Relaxed structures from a DFT study of interstitial H in amorphous In-Zn oxide (In:Zn = 5:1)

They can include metastable forms and reference structures, such as a clean host or a free molecule. Learned potentials proposed many of the starting structures, and made any amorphous part.

A periodic cell (HIn60O102Zn12, charge +1), relaxed in r2SCAN:
175
Lattice="13.2382 0 0 0 13.2382 0 0 0 13.2382" pbc="T T T"
In 9.281 4.838 0.015
In 10.057 10.255 0.027
O 7.412 1.952 0.212
In 11.15 1.627 0.307
In 13.12 12.241 0.28
Zn 7.274 8.252 0.379
O 2.037 8.303 0.487
O 12.373 8.475 0.545
O 6.01 6.765 0.558
In 2.322 10.293 0.626
In 5.385 1.956 0.718
Zn 7.88 13.183 0.666
In 5.517 11.045 0.827
O 10.521 6.196 0.964
In 4.004 7.551 0.977
O 10.332 3.36 1.116
O 11.339 11.43 1.106
O 5.806 13.104 1.078
O 1.336 3.412 1.249
In 3.311 4.258 1.433
In 0.671 7.114 1.502
O 9.477 0.675 1.585
O 12.467 0.697 1.659
O 2.618 6.112 1.718
O 4.199 9.675 1.67
In 1.414 1.429 1.784
O 7.921 4.678 1.773
O 0.835 11.011 1.873
O 3.655 2.223 1.965
O 10.044 9.333 2.096
In 8.417 2.609 2.21
Zn 9.707 7.391 2.219
In 12.178 9.748 2.25
O 7.21 11.309 2.201
O 7.797 7.901 2.278
O 13.039 5.564 2.506
In 11.19 4.612 2.586
In 6.572 6.079 2.576
O 6.455 1.956 2.834
In 10.932 12.793 2.753
O 4.871 7.397 3.027
O 4.703 4.698 3.211
In 8.261 9.823 3.249
In 6.097 13.033 3.239
O 12.99 8.181 3.438
O 1.594 0.316 3.465
O 12.52 3.252 3.698
O 10.232 6.195 3.736
O 12.158 11.341 3.749
O 9.724 3.409 3.771
In 4.542 9.367 3.795
In 4.529 2.71 3.853
In 1.086 11.507 3.953
In 0.786 4.637 4.095
O 2.481 9.814 4.114
O 4.883 11.413 4.217
O 10.189 0.533 4.398
O 4.582 0.76 4.533
O 9.522 10.959 4.509
In 4.027 6.205 4.582
O 6.702 9.424 4.626
O 2.307 3.215 4.722
O 1.959 6.419 4.715
Zn 11.731 7.043 4.685
O 6.941 5.9 4.784
In 11.193 2.254 4.892
In 8.926 4.971 4.956
In 1.202 8.451 4.951
O 7.136 13.032 5.097
In 1.415 1.264 5.331
Zn 3.667 12.459 5.387
In 11.314 10.341 5.493
Zn 6.638 7.717 5.632
O 4.515 8.034 5.632
O 12.873 5.685 5.668
O 0.179 10.133 5.71
In 9.101 12.608 5.703
O 12.686 1.049 5.802
O 10.879 8.367 5.8
O 1.824 12.347 5.785
O 5.071 3.096 5.93
O 7.934 3.306 5.923
In 6.249 11.098 5.885
In 5.848 1.129 6.25
Zn 6.422 4.467 6.256
O 9.923 5.447 6.706
O 3.685 5.513 6.703
In 3.179 3.447 6.871
In 1.547 6.037 6.909
O 4.953 12.522 6.937
O 2.79 1.433 6.977
O 10.939 2.809 6.955
O 7.858 7.921 7.055
O 1.582 8.101 7.104
O 7.987 11.314 7.117
O 11.41 11.658 7.209
O 1.112 4.047 7.346
In 11.852 4.716 7.26
In 0.719 11.305 7.33
O 9.495 0.568 7.413
In 9.882 7.42 7.426
In 3.63 8.788 7.421
O 5.455 9.899 7.548
In 11.708 0.658 7.616
In 8.835 2.618 7.609
O 6.9 1.338 8.005
O 6.537 5.147 8.01
O 11.872 6.771 8.197
In 7.541 9.542 8.267
O 2.64 10.648 8.281
O 0.352 13.122 8.34
In 4.686 5.659 8.739
O 9.761 9.176 8.732
In 7.988 12.825 8.675
In 2.296 0.632 8.797
In 4.652 11.484 8.813
O 4.15 7.634 9.034
In 0.125 7.936 9.007
O 13.132 10.105 8.98
O 3.503 3.928 9.088
In 11.105 10.722 9.146
O 12.26 4.23 9.337
O 1.411 6.214 9.306
O 8.941 3.412 9.539
In 1.232 4.094 9.479
O 9.347 6.529 9.55
O 6.629 11.424 9.585
O 4.189 0.138 9.71
O 11.369 1.14 9.676
Zn 5.785 1.266 9.674
In 7.727 5.249 9.728
O 9.437 11.76 9.806
Zn 11.238 5.89 9.989
O 1.476 2.085 10.074
O 7.258 8.813 10.216
In 1.74 10.495 10.334
O 5.923 3.014 10.447
In 10.918 3.107 10.541
O 5.898 6.09 10.548
O 1.679 12.619 10.524
O 7.723 0.614 10.551
O 4.007 10.155 10.573
In 9.691 8.293 10.674
In 13.194 0.806 10.792
In 5.252 8.191 10.765
O 1.119 8.532 10.774
O 11.699 7.552 10.962
In 3.981 3.373 11.18
In 9.826 13.21 11.193
O 11.035 10.095 11.338
In 7.51 10.65 11.303
In 7.739 2.525 11.432
O 2.158 4.498 11.494
In 2.003 6.755 11.457
H 4.136 10.593 11.458
O 10.809 4.904 11.717
O 9.776 1.939 11.931
O 7.778 4.652 11.872
Zn 12.759 9.186 11.965
In 3.096 13.192 11.955
O 12.544 2.548 12.055
O 3.903 7.273 12.068
O 11.783 13.133 12.11
O 4.192 1.593 12.237
O 0.814 10.723 12.316
Zn 5.988 5.407 12.412
O 8.817 8.762 12.521
O 6.196 9.68 12.646
O 8.669 11.852 12.615
Zn 11.685 6.686 12.736
In 0.485 4.053 12.753
O 0.361 6.104 12.76
O 3.763 11.456 12.848
O 4.761 4.052 13.139
O 1.452 0.393 13.205

A periodic cell (HIn60O102Zn12, charge +1), relaxed in HSE06:
175
Lattice="13.2382 0 0 0 13.2382 0 0 0 13.2382" pbc="T T T"
In 9.281 4.824 0.009
In 10.042 10.289 0.012
O 7.397 1.95 0.193
In 11.151 1.648 0.295
In 13.112 12.234 0.259
Zn 7.249 8.271 0.388
O 5.99 6.767 0.56
O 2.042 8.315 0.568
O 12.402 8.447 0.571
In 2.313 10.294 0.641
In 5.376 1.935 0.69
Zn 7.883 13.194 0.659
In 5.489 11.062 0.864
O 10.497 6.184 0.964
In 3.996 7.553 0.977
O 10.329 3.365 1.123
O 11.343 11.429 1.094
O 5.807 13.105 1.096
O 1.378 3.374 1.229
In 3.336 4.239 1.452
In 0.686 7.088 1.51
O 9.486 0.684 1.574
O 12.462 0.707 1.633
O 7.898 4.68 1.748
O 2.64 6.087 1.682
O 4.195 9.68 1.691
In 1.419 1.41 1.783
O 0.826 11.022 1.868
O 3.699 2.223 1.981
O 10.033 9.349 2.07
In 8.415 2.624 2.2
Zn 9.707 7.399 2.219
In 12.175 9.739 2.237
O 7.205 11.322 2.218
O 7.797 7.911 2.274
O 13.054 5.54 2.504
In 11.181 4.621 2.593
In 6.578 6.093 2.577
In 10.962 12.815 2.73
O 6.489 1.941 2.839
O 4.869 7.393 3.03
O 4.705 4.694 3.237
In 8.259 9.839 3.246
In 6.116 13.029 3.25
O 1.558 0.323 3.469
O 12.976 8.184 3.454
O 12.469 3.284 3.73
O 10.239 6.199 3.737
O 12.15 11.331 3.73
In 4.608 2.699 3.843
O 9.696 3.419 3.769
In 4.535 9.365 3.802
In 1.076 11.502 3.943
In 0.758 4.628 4.125
O 2.475 9.817 4.114
O 4.897 11.4 4.226
O 10.22 0.511 4.392
O 4.604 0.755 4.526
O 9.51 10.934 4.54
In 4.019 6.212 4.575
O 6.707 9.427 4.622
O 2.265 3.21 4.735
O 1.957 6.423 4.708
Zn 11.713 7.054 4.721
O 6.964 5.905 4.776
In 11.16 2.261 4.907
In 1.201 8.455 4.937
In 8.938 4.982 4.97
O 7.139 13.024 5.107
In 1.4 1.258 5.338
Zn 3.671 12.453 5.375
In 11.325 10.353 5.486
Zn 6.665 7.722 5.625
O 4.504 8.041 5.628
O 12.882 5.696 5.699
O 0.187 10.135 5.703
In 9.101 12.604 5.69
O 12.678 1.1 5.827
O 10.895 8.395 5.839
O 1.823 12.342 5.759
O 5.085 3.066 5.932
In 6.254 11.088 5.89
O 7.968 3.346 5.96
In 5.836 1.094 6.264
Zn 6.429 4.454 6.272
O 3.7 5.489 6.676
O 9.945 5.523 6.684
In 3.178 3.431 6.84
O 10.918 2.858 6.941
In 1.575 6.029 6.884
O 4.95 12.5 6.934
O 2.772 1.43 6.978
O 7.862 7.952 7.07
O 1.59 8.084 7.091
O 7.975 11.314 7.127
O 11.418 11.651 7.196
O 1.147 4.063 7.346
In 11.826 4.753 7.271
In 0.748 11.291 7.316
O 9.515 0.572 7.382
In 9.877 7.463 7.448
In 3.638 8.785 7.417
In 11.722 0.636 7.614
In 8.846 2.602 7.619
O 5.45 9.902 7.561
O 6.913 1.305 7.992
O 6.541 5.155 8.024
O 11.861 6.816 8.232
In 7.52 9.548 8.292
O 2.644 10.626 8.284
O 0.376 13.094 8.309
In 4.686 5.625 8.729
In 8.024 12.816 8.672
In 2.29 0.629 8.797
O 9.73 9.2 8.779
In 4.667 11.476 8.822
O 4.137 7.594 8.996
In 0.172 7.943 8.957
O 13.137 10.099 8.964
O 3.513 3.912 9.079
In 11.123 10.714 9.125
O 12.26 4.257 9.327
O 1.41 6.209 9.31
O 8.94 3.426 9.53
In 1.238 4.091 9.456
O 11.418 1.193 9.646
O 9.33 6.559 9.578
O 6.657 11.434 9.608
O 4.179 0.118 9.688
Zn 5.802 1.232 9.669
In 7.727 5.268 9.737
O 9.543 11.848 9.752
O 1.457 2.084 10.046
Zn 11.238 5.912 10.006
O 7.149 8.812 10.216
In 1.726 10.497 10.335
O 7.755 0.629 10.528
O 5.913 2.966 10.469
In 10.924 3.121 10.527
O 1.661 12.624 10.532
O 5.867 6.055 10.553
O 3.99 10.159 10.575
In 5.198 8.145 10.73
In 9.728 8.307 10.7
In 13.187 0.832 10.789
O 1.113 8.526 10.752
O 11.679 7.543 11.028
In 3.983 3.355 11.173
In 9.82 13.215 11.205
O 11.036 10.095 11.348
In 7.452 10.602 11.342
In 7.747 2.526 11.418
In 1.984 6.735 11.424
O 2.163 4.48 11.461
H 4.123 10.576 11.462
O 10.79 4.889 11.711
O 9.789 1.944 11.915
O 7.782 4.645 11.865
Zn 12.756 9.163 11.975
In 3.073 13.17 11.965
O 12.553 2.565 12.061
O 3.853 7.305 12.059
O 11.787 13.151 12.097
O 4.147 1.578 12.238
O 0.816 10.71 12.318
Zn 5.993 5.386 12.428
O 8.766 8.84 12.476
O 8.652 11.855 12.582
In 0.536 4.032 12.749
O 6.17 9.708 12.708
O 0.386 6.077 12.761
Zn 11.703 6.649 12.768
O 3.746 11.454 12.867
O 4.751 4.029 13.131
O 1.455 0.365 13.23

A periodic cell (In60O102Zn12), relaxed in r2SCAN:
174
Lattice="13.2382 0 0 0 13.2382 0 0 0 13.2382" pbc="T T T"
In 9.269 4.85 0.004
In 10.034 10.225 0.026
O 7.426 2.005 0.195
In 11.15 1.628 0.309
In 13.112 12.207 0.264
Zn 7.271 8.24 0.38
O 2.037 8.294 0.489
O 12.367 8.484 0.528
O 6.004 6.752 0.564
In 2.329 10.276 0.649
Zn 7.906 13.231 0.607
In 5.395 1.936 0.692
In 5.496 11.054 0.855
O 10.532 6.182 0.966
In 4.005 7.532 0.971
O 10.322 3.362 1.106
O 11.318 11.414 1.095
O 5.923 13.115 1.056
O 1.353 3.389 1.251
In 3.329 4.237 1.427
In 0.664 7.113 1.489
O 9.483 0.678 1.571
O 12.473 0.677 1.648
In 1.429 1.387 1.706
O 2.614 6.088 1.684
O 4.227 9.612 1.674
O 7.935 4.69 1.784
O 3.672 2.193 1.944
O 0.808 10.999 1.863
O 10.038 9.321 2.115
In 8.417 2.618 2.204
Zn 9.698 7.381 2.204
In 12.165 9.739 2.246
O 7.792 7.883 2.293
O 7.166 11.264 2.263
O 13.052 5.538 2.468
In 11.184 4.615 2.577
In 6.568 6.071 2.579
In 10.931 12.784 2.742
O 6.468 1.949 2.837
O 4.867 7.361 3.04
O 4.7 4.669 3.206
In 6.138 13.016 3.241
In 8.255 9.796 3.272
O 1.595 0.308 3.414
O 12.986 8.163 3.426
O 12.505 3.259 3.694
O 10.234 6.194 3.734
O 12.154 11.337 3.74
In 4.539 2.679 3.841
O 9.721 3.409 3.768
In 4.555 9.345 3.796
In 1.086 11.496 3.93
In 0.789 4.624 4.076
O 2.479 9.795 4.073
O 4.893 11.388 4.232
O 10.187 0.531 4.383
O 4.595 0.731 4.521
O 9.523 10.955 4.504
In 4.035 6.178 4.592
O 2.31 3.2 4.71
O 1.965 6.399 4.7
Zn 11.728 7.041 4.69
O 6.705 9.395 4.653
O 6.928 5.89 4.797
In 11.188 2.253 4.892
In 1.211 8.436 4.933
In 8.924 4.976 4.951
O 7.15 13.027 5.113
In 1.421 1.245 5.298
Zn 3.678 12.43 5.394
In 11.317 10.339 5.485
O 4.502 8.024 5.636
O 12.877 5.68 5.654
Zn 6.624 7.703 5.669
O 0.183 10.12 5.684
O 1.827 12.339 5.742
In 9.127 12.602 5.712
O 12.691 1.063 5.788
O 10.869 8.366 5.794
O 5.073 3.071 5.924
O 7.944 3.315 5.92
In 6.259 11.086 5.9
In 5.836 1.101 6.26
Zn 6.415 4.449 6.258
O 3.694 5.489 6.693
O 9.923 5.45 6.701
In 3.179 3.429 6.868
In 1.559 6.026 6.903
O 2.794 1.417 6.958
O 10.952 2.821 6.955
O 4.952 12.5 6.955
O 7.85 7.906 7.088
O 1.574 8.085 7.08
O 8.01 11.315 7.113
O 11.384 11.668 7.177
O 1.115 4.039 7.34
In 11.857 4.726 7.255
In 0.739 11.272 7.316
O 9.519 0.595 7.407
In 9.881 7.423 7.431
In 3.628 8.801 7.42
O 5.485 9.877 7.549
In 11.741 0.661 7.626
In 8.846 2.637 7.606
O 6.909 1.35 8
O 6.533 5.121 8.015
O 11.871 6.772 8.185
O 2.63 10.63 8.201
In 7.557 9.552 8.283
O 0.379 13.098 8.268
O 9.764 9.186 8.726
In 8.015 12.849 8.659
In 2.292 0.604 8.778
In 4.692 5.659 8.755
In 4.651 11.441 8.859
O 4.1 7.61 9.014
In 0.129 7.943 8.987
O 13.125 10.084 8.955
O 3.5 3.928 9.087
In 11.125 10.721 9.127
O 12.264 4.243 9.335
O 1.399 6.205 9.293
O 8.945 3.424 9.539
In 1.228 4.085 9.475
O 9.348 6.548 9.54
O 6.662 11.459 9.549
O 4.192 0.143 9.705
O 11.453 1.153 9.694
Zn 5.792 1.255 9.669
In 7.725 5.284 9.729
O 9.492 11.812 9.759
Zn 11.236 5.906 9.987
O 1.502 2.076 10.062
O 7.273 8.866 10.254
O 5.91 3.005 10.449
In 1.906 10.435 10.361
In 10.937 3.108 10.539
O 5.91 6.168 10.524
O 4.043 10.184 10.505
O 1.692 12.575 10.48
O 7.726 0.617 10.556
In 5.154 8.321 10.738
In 9.661 8.315 10.678
O 1.121 8.522 10.763
In 0.025 0.829 10.907
O 11.687 7.57 10.951
In 3.957 3.336 11.172
In 9.856 13.212 11.18
O 11.012 10.105 11.338
In 7.427 10.721 11.308
In 7.749 2.548 11.405
In 2.002 6.744 11.439
O 2.143 4.489 11.489
O 10.789 4.914 11.703
O 9.783 1.94 11.917
O 7.759 4.675 11.861
Zn 12.762 9.207 11.933
In 3.116 13.131 11.91
O 12.539 2.584 12.076
O 3.902 7.252 12.056
O 11.773 13.142 12.131
O 4.165 1.568 12.243
O 0.842 10.711 12.309
Zn 5.94 5.45 12.362
O 8.886 8.629 12.594
O 8.674 11.845 12.596
O 0.348 6.12 12.744
Zn 11.667 6.717 12.727
O 6.237 9.707 12.698
In 0.486 4.079 12.783
O 1.351 0.462 13.041
O 4.757 4.049 13.111
O 3.678 11.665 13.197

A periodic cell (In60O102Zn12), relaxed in HSE06:
174
Lattice="13.2382 0 0 0 13.2382 0 0 0 13.2382" pbc="T T T"
In 10.028 10.283 0.007
O 7.408 2 0.176
In 13.108 12.205 0.238
In 11.15 1.648 0.297
Zn 7.232 8.271 0.396
Zn 7.901 -0.001 0.607
O 5.983 6.755 0.564
O 2.042 8.313 0.585
O 12.404 8.453 0.555
In 5.383 1.918 0.658
In 2.322 10.284 0.673
In 5.465 11.08 0.895
O 10.497 6.18 0.959
In 3.997 7.54 0.97
O 10.323 3.368 1.116
O 11.331 11.422 1.087
O 5.914 13.121 1.083
O 1.395 3.358 1.231
In 3.356 4.222 1.449
In 0.685 7.084 1.505
O 9.491 0.688 1.561
O 12.463 0.693 1.627
In 1.411 1.376 1.714
O 2.64 6.066 1.659
O 4.223 9.624 1.701
O 7.913 4.689 1.759
O 0.799 11.02 1.859
O 3.725 2.201 1.961
O 10.028 9.339 2.07
In 8.417 2.632 2.198
Zn 9.701 7.391 2.211
In 12.165 9.731 2.229
O 7.794 7.897 2.28
O 7.169 11.284 2.271
O 13.06 5.52 2.478
In 11.176 4.62 2.588
In 6.575 6.085 2.577
In 10.959 12.809 2.724
O 6.516 1.933 2.856
O 4.871 7.36 3.042
O 4.708 4.666 3.233
In 8.254 9.816 3.262
In 6.164 13.015 3.26
O 1.56 0.319 3.42
O 12.969 8.17 3.443
O 12.458 3.285 3.724
O 10.24 6.198 3.733
O 12.146 11.327 3.72
In 4.632 2.67 3.83
O 9.696 3.419 3.769
In 4.547 9.345 3.805
In 1.078 11.495 3.922
In 0.759 4.614 4.113
O 2.471 9.799 4.075
O 4.908 11.378 4.246
O 10.218 0.508 4.385
O 4.627 0.729 4.518
O 9.513 10.927 4.529
In 4.024 6.188 4.578
O 6.713 9.4 4.644
O 2.263 3.196 4.726
O 1.959 6.403 4.692
Zn 11.71 7.048 4.725
O 6.957 5.895 4.785
In 11.156 2.258 4.91
In 1.207 8.441 4.919
In 8.935 4.984 4.968
O 7.165 13.013 5.126
In 1.405 1.241 5.308
Zn 3.689 12.432 5.392
In 11.329 10.346 5.472
O 4.49 8.031 5.629
O 12.884 5.69 5.688
Zn 6.656 7.708 5.653
O 0.192 10.128 5.676
O 1.831 12.338 5.716
In 9.139 12.586 5.713
O 12.684 1.113 5.821
O 10.892 8.391 5.837
O 5.09 3.04 5.927
In 6.269 11.076 5.905
O 7.973 3.349 5.958
In 5.841 1.069 6.273
Zn 6.422 4.438 6.273
O 3.707 5.462 6.659
O 9.945 5.531 6.676
In 3.18 3.409 6.833
O 10.923 2.874 6.937
In 1.589 6.015 6.879
O 2.774 1.41 6.963
O 4.96 12.482 6.958
O 7.861 7.943 7.091
O 1.578 8.066 7.064
O 7.999 11.31 7.131
O 11.361 11.666 7.148
O 1.15 4.051 7.336
In 11.827 4.763 7.268
In 0.778 11.256 7.299
O 9.535 0.599 7.384
In 3.635 8.801 7.411
In 9.875 7.468 7.454
In 11.75 0.636 7.627
In 8.852 2.616 7.621
O 5.479 9.882 7.555
O 6.925 1.31 7.993
O 6.54 5.143 8.021
O 11.855 6.815 8.228
O 2.635 10.607 8.194
O 0.395 13.062 8.242
In 7.525 9.549 8.312
In 4.689 5.623 8.74
In 8.049 12.827 8.668
In 2.288 0.592 8.781
O 9.727 9.212 8.783
In 0.178 7.951 8.926
O 13.119 10.072 8.917
In 4.683 11.428 8.877
O 4.08 7.565 8.966
O 3.51 3.908 9.072
In 11.141 10.717 9.093
O 12.265 4.267 9.323
O 1.394 6.196 9.291
In 1.233 4.074 9.446
O 8.943 3.443 9.531
O 9.331 6.577 9.575
O 6.709 11.442 9.598
O 4.187 0.116 9.686
Zn 5.807 1.22 9.665
O 11.507 1.213 9.661
In 7.717 5.309 9.738
O 9.618 11.91 9.706
O 1.486 2.068 10.038
Zn 11.238 5.921 10.007
O 7.117 8.822 10.233
In 1.905 10.435 10.365
O 7.764 0.637 10.53
O 5.902 2.958 10.463
In 10.942 3.118 10.522
O 5.858 6.107 10.528
O 4.021 10.165 10.48
O 1.678 12.577 10.491
In 5.081 8.274 10.693
In 9.726 8.325 10.705
O 1.113 8.517 10.734
In 0.01 0.85 10.894
O 11.673 7.55 11.027
In 3.964 3.325 11.16
In 9.831 13.215 11.208
In 7.755 2.552 11.389
O 2.147 4.469 11.449
In 1.978 6.719 11.397
O 11.031 10.103 11.352
In 7.393 10.601 11.364
O 10.778 4.893 11.7
O 9.794 1.949 11.905
O 7.765 4.671 11.855
Zn 12.771 9.183 11.948
In 3.085 13.123 11.927
O 3.839 7.284 12.048
O 12.549 2.595 12.082
O 11.773 13.159 12.117
O 4.129 1.557 12.234
O 0.853 10.698 12.313
Zn 5.946 5.426 12.381
O 8.765 8.82 12.488
O 8.649 11.854 12.565
In 0.542 4.049 12.772
O 0.381 6.086 12.752
Zn 11.699 6.67 12.767
O 6.178 9.726 12.769
O 1.347 0.449 13.067
O 4.743 4.027 13.103
In 9.271 4.828 13.236
O 3.66 11.663 13.202

A periodic cell (HIn60O102Zn12, charge +1), relaxed in r2SCAN:
175
Lattice="13.2382 0 0 0 13.2382 0 0 0 13.2382" pbc="T T T"
In 9.272 4.828 0.019
In 10.054 10.26 0.012
O 7.425 2.002 0.203
In 11.151 1.621 0.308
In 13.126 12.221 0.261
Zn 7.251 8.259 0.398
O 2.039 8.277 0.467
O 12.381 8.477 0.527
O 6.005 6.752 0.571
In 2.319 10.265 0.63
Zn 7.903 13.233 0.603
In 5.394 1.937 0.698
In 5.473 11.065 0.845
O 10.519 6.184 0.966
In 4.008 7.535 0.977
O 10.331 3.352 1.119
O 11.334 11.424 1.096
O 5.917 13.118 1.065
O 1.359 3.401 1.257
In 3.331 4.245 1.434
In 0.671 7.106 1.492
O 9.483 0.673 1.576
O 12.479 0.68 1.649
In 1.43 1.397 1.713
O 2.63 6.101 1.743
O 4.207 9.615 1.67
O 7.944 4.676 1.797
O 0.813 10.998 1.854
O 3.68 2.203 1.951
O 10.043 9.322 2.082
In 8.425 2.605 2.22
Zn 9.703 7.382 2.214
In 12.173 9.74 2.236
O 7.795 7.886 2.289
O 7.144 11.252 2.254
O 13.046 5.548 2.483
In 11.188 4.609 2.585
In 6.576 6.057 2.571
In 10.936 12.785 2.747
O 6.478 1.944 2.853
O 4.896 7.38 3.053
O 4.721 4.676 3.208
In 8.27 9.81 3.246
In 6.144 13.015 3.246
O 1.606 0.315 3.417
O 12.964 8.168 3.441
O 12.512 3.256 3.697
O 10.232 6.191 3.736
O 12.167 11.335 3.738
In 4.559 2.685 3.847
O 9.723 3.404 3.787
In 4.526 9.367 3.783
In 1.091 11.507 3.917
In 0.787 4.626 4.08
O 2.459 9.798 4.069
O 4.891 11.388 4.243
O 10.191 0.529 4.39
O 4.605 0.737 4.536
O 9.536 10.963 4.48
In 4.011 6.184 4.563
O 2.32 3.21 4.712
O 1.953 6.405 4.707
Zn 11.717 7.043 4.693
O 6.754 9.417 4.673
O 6.947 5.904 4.794
In 11.197 2.247 4.893
In 1.198 8.438 4.934
In 8.936 4.975 4.962
O 7.16 13.019 5.123
In 1.424 1.249 5.297
Zn 3.678 12.442 5.409
Zn 6.56 7.712 5.52
In 11.319 10.338 5.472
O 4.485 8.044 5.618
O 12.872 5.69 5.663
O 0.168 10.104 5.707
O 1.825 12.335 5.738
In 9.143 12.588 5.719
O 12.698 1.065 5.798
O 10.803 8.369 5.785
O 5.094 3.086 5.945
In 6.26 11.1 5.901
O 7.938 3.36 5.97
In 5.842 1.101 6.268
Zn 6.407 4.478 6.292
O 3.711 5.494 6.682
O 9.941 5.477 6.709
In 3.183 3.428 6.859
In 1.572 6.021 6.898
O 2.801 1.413 6.953
O 10.947 2.821 6.954
O 4.959 12.496 6.969
O 1.583 8.082 7.083
O 8.017 11.279 7.116
O 7.716 7.738 7.156
O 11.344 11.666 7.16
O 1.117 4.038 7.338
In 11.874 4.71 7.259
In 0.753 11.271 7.313
O 9.516 0.58 7.415
In 3.632 8.813 7.417
In 9.971 7.416 7.469
O 5.506 9.869 7.545
In 11.742 0.65 7.627
In 8.858 2.612 7.616
H 7.317 6.918 7.583
O 6.611 5.445 7.942
O 6.918 1.341 8.002
O 11.91 6.777 8.211
O 2.64 10.63 8.2
In 7.522 9.584 8.329
O 0.376 13.086 8.276
O 9.703 9.175 8.694
In 8.011 12.832 8.67
In 2.297 0.601 8.774
In 4.684 5.678 8.752
O 13.113 10.082 8.937
In 4.664 11.441 8.879
O 4.111 7.63 9.012
In 0.193 7.956 8.952
O 3.53 3.932 9.067
In 11.113 10.711 9.102
O 12.268 4.244 9.339
O 1.429 6.201 9.287
O 8.932 3.429 9.541
In 1.238 4.084 9.473
O 9.341 6.546 9.528
O 6.69 11.407 9.577
O 4.203 0.145 9.699
O 11.445 1.155 9.688
Zn 5.797 1.262 9.677
In 7.723 5.253 9.782
O 9.499 11.802 9.755
Zn 11.258 5.901 10.006
O 1.502 2.076 10.05
O 7.229 8.799 10.238
O 5.942 3.044 10.398
In 1.903 10.448 10.369
O 7.717 0.618 10.549
In 10.937 3.103 10.541
O 5.886 6.116 10.525
O 4.031 10.19 10.509
O 1.7 12.584 10.483
In 9.672 8.305 10.681
In 5.129 8.326 10.76
O 1.122 8.522 10.757
In 0.022 0.824 10.892
O 11.665 7.555 10.986
In 3.988 3.354 11.162
In 9.852 13.207 11.177
O 11.011 10.09 11.312
In 7.746 2.536 11.418
In 7.454 10.634 11.353
O 2.158 4.484 11.48
In 1.997 6.743 11.45
O 10.772 4.902 11.701
O 9.78 1.934 11.918
O 7.752 4.666 11.889
Zn 12.759 9.195 11.925
In 3.123 13.153 11.912
O 12.538 2.576 12.07
O 3.906 7.226 12.063
O 11.775 13.137 12.125
O 4.22 1.57 12.206
O 0.83 10.71 12.299
Zn 5.929 5.451 12.377
O 8.79 8.781 12.524
O 8.671 11.857 12.594
Zn 11.678 6.698 12.75
O 6.168 9.679 12.695
In 0.505 4.055 12.77
O 0.355 6.099 12.751
O 1.362 0.481 13.043
O 4.754 4.048 13.117
O 3.66 11.671 13.191
